Relaxed surfaces of Nb4Hf3Ba4O15 (P4/mmm)

Miller indices refer to the conventional cell with roughly a = 4.2 Å, c = 20.7 Å. A slab's termination, or an adsorbate's site, needn't be the most stable one. Unless it was free, the lattice is the bulk crystal's, which may come from another functional.

A (001) slab with Ba4Hf3O10 beyond the crystal's formula (Ba8Hf6Nb4O25), relaxed in r2SCAN:
43
Lattice="4.1818 0 0 0 4.1818 0 0 0 49.0689" pbc="T T F"
O 0 0 7.895
Ba 2.091 2.091 8.018
Hf 0 0 9.927
O 2.091 0 9.954
O 0 2.091 9.954
O 0 0 12.062
Ba 2.091 2.091 12.088
Hf 0 0 14.145
O 2.091 0 14.149
O 0 2.091 14.149
O 0 0 16.238
Ba 2.091 2.091 16.238
Hf 0 0 18.328
O 2.091 0 18.325
O 0 2.091 18.325
O 0 0 20.406
Ba 2.091 2.091 20.393
O 2.091 0 22.422
O 0 2.091 22.422
Nb 0 0 22.511
Nb 2.091 0 24.534
Nb 0 2.091 24.534
O 2.091 2.091 24.534
Nb 0 0 26.558
O 2.091 0 26.647
O 0 2.091 26.647
O 0 0 28.663
Ba 2.091 2.091 28.676
Hf 0 0 30.741
O 2.091 0 30.744
O 0 2.091 30.744
O 0 0 32.831
Ba 2.091 2.091 32.83
Hf 0 0 34.924
O 2.091 0 34.92
O 0 2.091 34.92
O 0 0 37.007
Ba 2.091 2.091 36.981
Hf 0 0 39.142
O 2.091 0 39.115
O 0 2.091 39.115
Ba 2.091 2.091 41.051
O 0 0 41.174

A (001) slab with Ba2HfO4 beyond the crystal's formula (Ba6Hf4Nb4O19), relaxed in r2SCAN:
33
Lattice="4.1818 0 0 0 4.1818 0 0 0 40.7369" pbc="T T F"
O 0 0 7.91
Ba 2.091 2.091 8.034
Hf 0 0 9.942
O 2.091 0 9.969
O 0 2.091 9.969
O 0 0 12.077
Ba 2.091 2.091 12.1
Hf 0 0 14.16
O 2.091 0 14.161
O 0 2.091 14.161
O 0 0 16.244
Ba 2.091 2.091 16.235
Nb 0 0 18.345
O 2.091 0 18.256
O 0 2.091 18.256
Nb 2.091 0 20.368
Nb 0 2.091 20.368
O 2.091 2.091 20.368
Nb 0 0 22.392
O 2.091 0 22.481
O 0 2.091 22.481
O 0 0 24.493
Ba 2.091 2.091 24.501
Hf 0 0 26.577
O 2.091 0 26.576
O 0 2.091 26.576
Ba 2.091 2.091 28.636
O 0 0 28.66
Hf 0 0 30.795
O 2.091 0 30.768
O 0 2.091 30.768
Ba 2.091 2.091 32.703
O 0 0 32.826

A (001) slab with Ba2Hf3O8 beyond the crystal's formula (Ba6Hf6Nb4O23), relaxed in r2SCAN:
39
Lattice="4.1818 0 0 0 4.1818 0 0 0 44.9163" pbc="T T F"
Hf 0 0 8.031
O 2.091 0 7.98
O 0 2.091 7.98
Ba 2.091 2.091 9.904
O 0 0 9.994
Hf 0 0 12.105
O 2.091 0 12.091
O 0 2.091 12.091
O 0 0 14.169
Ba 2.091 2.091 14.151
Hf 0 0 16.26
O 2.091 0 16.254
O 0 2.091 16.254
O 0 0 18.333
Ba 2.091 2.091 18.317
O 2.091 0 20.346
O 0 2.091 20.346
Nb 0 0 20.435
Nb 2.091 0 22.458
Nb 0 2.091 22.458
O 2.091 2.091 22.458
Nb 0 0 24.481
O 2.091 0 24.57
O 0 2.091 24.57
O 0 0 26.583
Ba 2.091 2.091 26.599
Hf 0 0 28.657
O 2.091 0 28.662
O 0 2.091 28.662
O 0 0 30.747
Ba 2.091 2.091 30.765
Hf 0 0 32.812
O 2.091 0 32.826
O 0 2.091 32.826
O 0 0 34.922
Ba 2.091 2.091 35.012
Hf 0 0 36.886
O 2.091 0 36.936
O 0 2.091 36.936

A (001) slab with Ba4Hf2Nb4O13 beyond the crystal's formula (Ba8Hf5Nb8O28), relaxed in r2SCAN:
49
Lattice="4.1818 0 0 0 4.1818 0 0 0 53.1578" pbc="T T F"
O 0 0 7.913
Ba 2.091 2.091 8.034
Hf 0 0 9.947
O 2.091 0 9.97
O 0 2.091 9.97
O 0 0 12.072
Ba 2.091 2.091 12.088
O 2.091 0 14.083
O 0 2.091 14.083
Nb 0 0 14.17
Nb 2.091 0 16.198
Nb 0 2.091 16.198
O 2.091 2.091 16.195
Nb 0 0 18.219
O 2.091 0 18.309
O 0 2.091 18.309
O 0 0 20.323
Ba 2.091 2.091 20.336
Hf 0 0 22.401
O 2.091 0 22.405
O 0 2.091 22.405
O 0 0 24.491
Ba 2.091 2.091 24.494
Hf 0 0 26.579
O 2.091 0 26.579
O 0 2.091 26.579
O 0 0 28.667
Ba 2.091 2.091 28.664
Hf 0 0 30.757
O 2.091 0 30.753
O 0 2.091 30.753
O 0 0 32.835
Ba 2.091 2.091 32.822
O 2.091 0 34.849
O 0 2.091 34.849
Nb 0 0 34.939
Nb 2.091 0 36.96
Nb 0 2.091 36.96
O 2.091 2.091 36.963
Nb 0 0 38.988
O 2.091 0 39.075
O 0 2.091 39.075
O 0 0 41.086
Ba 2.091 2.091 41.069
Hf 0 0 43.211
O 2.091 0 43.188
O 0 2.091 43.188
Ba 2.091 2.091 45.124
O 0 0 45.245

A (001) slab with Ba2Nb4O7 beyond the crystal's formula (Ba6Hf3Nb8O22), relaxed in r2SCAN:
39
Lattice="4.1818 0 0 0 4.1818 0 0 0 44.8524" pbc="T T F"
O 0 0 7.952
Ba 2.091 2.091 8.084
O 2.091 0 9.927
O 0 2.091 9.927
Nb 0 0 10
O 2.091 2.091 12.038
Nb 2.091 0 12.061
Nb 0 2.091 12.061
Nb 0 0 14.07
O 2.091 0 14.165
O 0 2.091 14.165
O 0 0 16.175
Ba 2.091 2.091 16.19
Hf 0 0 18.252
O 2.091 0 18.255
O 0 2.091 18.255
O 0 0 20.341
Ba 2.091 2.091 20.345
Hf 0 0 22.426
O 2.091 0 22.426
O 0 2.091 22.426
O 0 0 24.511
Ba 2.091 2.091 24.508
Hf 0 0 26.601
O 2.091 0 26.597
O 0 2.091 26.597
O 0 0 28.677
Ba 2.091 2.091 28.662
O 2.091 0 30.688
O 0 2.091 30.688
Nb 0 0 30.782
Nb 2.091 0 32.791
Nb 0 2.091 32.791
O 2.091 2.091 32.814
Nb 0 0 34.852
O 2.091 0 34.925
O 0 2.091 34.925
Ba 2.091 2.091 36.769
O 0 0 36.9

A (001) slab with Nb4O5 beyond the crystal's formula (Ba4Hf3Nb8O20), relaxed in r2SCAN:
35
Lattice="4.1818 0 0 0 4.1818 0 0 0 40.7899" pbc="T T F"
O 2.091 0 7.936
O 0 2.091 7.936
Nb 0 0 8.034
Nb 2.091 0 9.991
Nb 0 2.091 9.991
O 2.091 2.091 10.046
Nb 0 0 12.047
O 2.091 0 12.129
O 0 2.091 12.129
O 0 0 14.142
Ba 2.091 2.091 14.15
Hf 0 0 16.22
O 2.091 0 16.222
O 0 2.091 16.222
O 0 0 18.308
Ba 2.091 2.091 18.311
Hf 0 0 20.395
O 2.091 0 20.395
O 0 2.091 20.395
O 0 0 22.482
Ba 2.091 2.091 22.479
Hf 0 0 24.57
O 2.091 0 24.568
O 0 2.091 24.568
O 0 0 26.648
Ba 2.091 2.091 26.639
Nb 0 0 28.743
O 2.091 0 28.66
O 0 2.091 28.66
O 2.091 2.091 30.744
Nb 2.091 0 30.799
Nb 0 2.091 30.799
Nb 0 0 32.756
O 2.091 0 32.854
O 0 2.091 32.854
